Relaxed surfaces of SrRbBr3 (Pnma)

Miller indices refer to the conventional cell with roughly a = 8.4 Å, b = 11.6 Å, c = 7.9 Å. A slab's termination, or an adsorbate's site, needn't be the most stable one. Unless it was free, the lattice is the bulk crystal's, which may come from another functional.

A (010) slab (12 Br, 4 Rb and 4 Sr atoms), relaxed in r2SCAN with the first 10 atoms held:
20
Lattice="7.9622 0 0 0 8.4498 0 0 0 25.2002" pbc="T T F"
Rb 7.746 0.646 11.487
Br 0.884 3.932 11.487
Rb 4.197 4.871 11.487
Br 3.097 8.157 11.487
Br 5.51 2.552 13.713
Br 6.433 6.777 13.713
Sr 3.981 0 14.369
Sr 0 4.225 14.369
Br 1.529 1.673 15.024
Br 2.452 5.898 15.024
Br 1.449 1.686 7.99
Br 2.532 5.911 7.99
Sr 3.871 0.071 8.656
Sr 0.11 4.296 8.656
Br 5.614 2.521 9.214
Br 6.329 6.746 9.214
Rb 4.051 3.555 16.91
Rb 7.892 7.78 16.91
Br 4.674 0.25 17.26
Br 7.269 4.475 17.26

A (100) slab (24 Br, 8 Rb and 8 Sr atoms), relaxed in r2SCAN:
40
Lattice="7.9622 0 0 0 11.5266 0 0 0 31.9201" pbc="T T F"
Br 6.681 5.978 8.318
Br 6.681 11.312 8.318
Br 3.098 8.645 9.035
Rb 7.744 2.882 9.345
Br 4.25 2.882 9.57
Sr 4.112 5.911 9.687
Sr 4.112 11.379 9.687
Rb 7.804 8.645 10.127
Br 1.578 0.554 11.288
Br 1.578 5.209 11.288
Br 5.452 6.4 12.312
Br 5.452 10.89 12.312
Rb 3.728 2.882 13.099
Br 0.933 8.645 13.504
Sr 0.043 5.792 13.839
Sr 0.043 11.498 13.839
Br 7.125 2.882 13.966
Rb 4.184 8.645 14.615
Br 2.498 0.652 15.505
Br 2.498 5.112 15.505
Br 6.479 6.415 16.415
Br 6.479 10.875 16.415
Rb 0.203 2.882 17.305
Br 3.144 8.645 17.955
Sr 4.024 0.028 18.081
Sr 4.024 5.735 18.081
Br 4.914 2.882 18.416
Rb 7.709 8.645 18.821
Br 1.471 0.637 19.608
Br 1.471 5.127 19.608
Br 5.559 6.318 20.632
Br 5.559 10.972 20.632
Rb 3.823 2.882 21.793
Sr 0.13 0.148 22.233
Sr 0.13 5.615 22.233
Br 0.269 8.645 22.35
Rb 3.763 8.645 22.576
Br 7.079 2.882 22.885
Br 2.7 0.214 23.602
Br 2.7 5.549 23.602

A (101) slab (24 Br, 8 Rb and 8 Sr atoms), relaxed in r2SCAN with the first 20 atoms held:
40
Lattice="11.5266 0 0 0 11.6101 0 0 0 26.0372" pbc="T T F"
Rb 8.645 5.438 11.092
Rb 8.645 11.539 11.406
Br 6.419 2.85 11.726
Br 10.871 2.85 11.726
Br 0.655 7.382 11.658
Br 5.108 7.382 11.658
Rb 2.882 10.303 11.978
Rb 2.882 4.794 12.292
Br 2.882 1.648 13.745
Br 6.419 10.752 13.952
Br 10.871 10.752 13.952
Br 8.645 7.026 14.147
Sr 0 2.041 14.589
Sr 5.763 2.041 14.589
Sr 0 7.846 14.589
Sr 5.763 7.846 14.589
Br 2.882 8.666 15.032
Br 0.655 4.94 15.227
Br 5.108 4.94 15.227
Br 8.645 2.434 15.434
Br 2.882 8.068 7.799
Br 6.429 5.266 8.249
Br 10.861 5.266 8.249
Br 8.645 1.624 8.263
Sr 0.085 8.115 8.831
Sr 5.678 8.115 8.831
Sr 5.794 2.397 8.867
Sr 11.496 2.397 8.867
Br 2.882 3.03 9.173
Br 8.645 8.576 9.394
Br 0.404 11.064 9.523
Br 5.36 11.064 9.523
Rb 8.645 10.785 16.82
Rb 8.645 5.59 17.14
Br 0.56 1.356 17.483
Br 5.203 1.356 17.483
Rb 2.882 3.809 17.51
Br 6.336 8.253 17.503
Br 10.954 8.253 17.503
Rb 2.882 10.505 17.737

A (001) slab (24 Br, 8 Rb and 8 Sr atoms), relaxed in r2SCAN:
40
Lattice="8.4498 0 0 0 11.5266 0 0 0 30.9013" pbc="T T F"
Br 5.729 6.009 8.161
Br 5.729 11.281 8.161
Br 8.399 2.882 8.693
Rb 3.996 8.645 9.295
Rb 4.791 2.882 9.378
Sr 8.261 0.045 9.597
Sr 8.261 5.718 9.597
Br 0.517 8.645 9.957
Br 2.53 0.606 10.956
Br 2.53 5.157 10.956
Br 6.847 0.562 12.147
Br 6.847 5.201 12.147
Br 4.51 8.645 12.617
Rb 0.683 2.882 13.247
Sr 4.161 0 13.47
Sr 4.161 5.764 13.47
Rb 7.82 8.645 13.566
Br 3.925 2.882 14.35
Br 1.609 6.43 14.967
Br 1.609 10.86 14.967
Br 5.834 6.43 15.934
Br 5.834 10.86 15.934
Br 8.15 2.882 16.551
Rb 3.595 8.645 17.336
Sr 8.386 0 17.431
Sr 8.386 5.764 17.431
Rb 4.907 2.882 17.654
Br 0.285 8.645 18.284
Br 2.622 0.562 18.754
Br 2.622 5.201 18.754
Br 6.755 0.606 19.945
Br 6.755 5.157 19.945
Br 4.742 8.645 20.945
Sr 4.036 0.045 21.304
Sr 4.036 5.718 21.304
Rb 0.567 2.882 21.523
Rb 8.221 8.645 21.606
Br 4.174 2.882 22.208
Br 1.505 6.009 22.741
Br 1.505 11.281 22.741
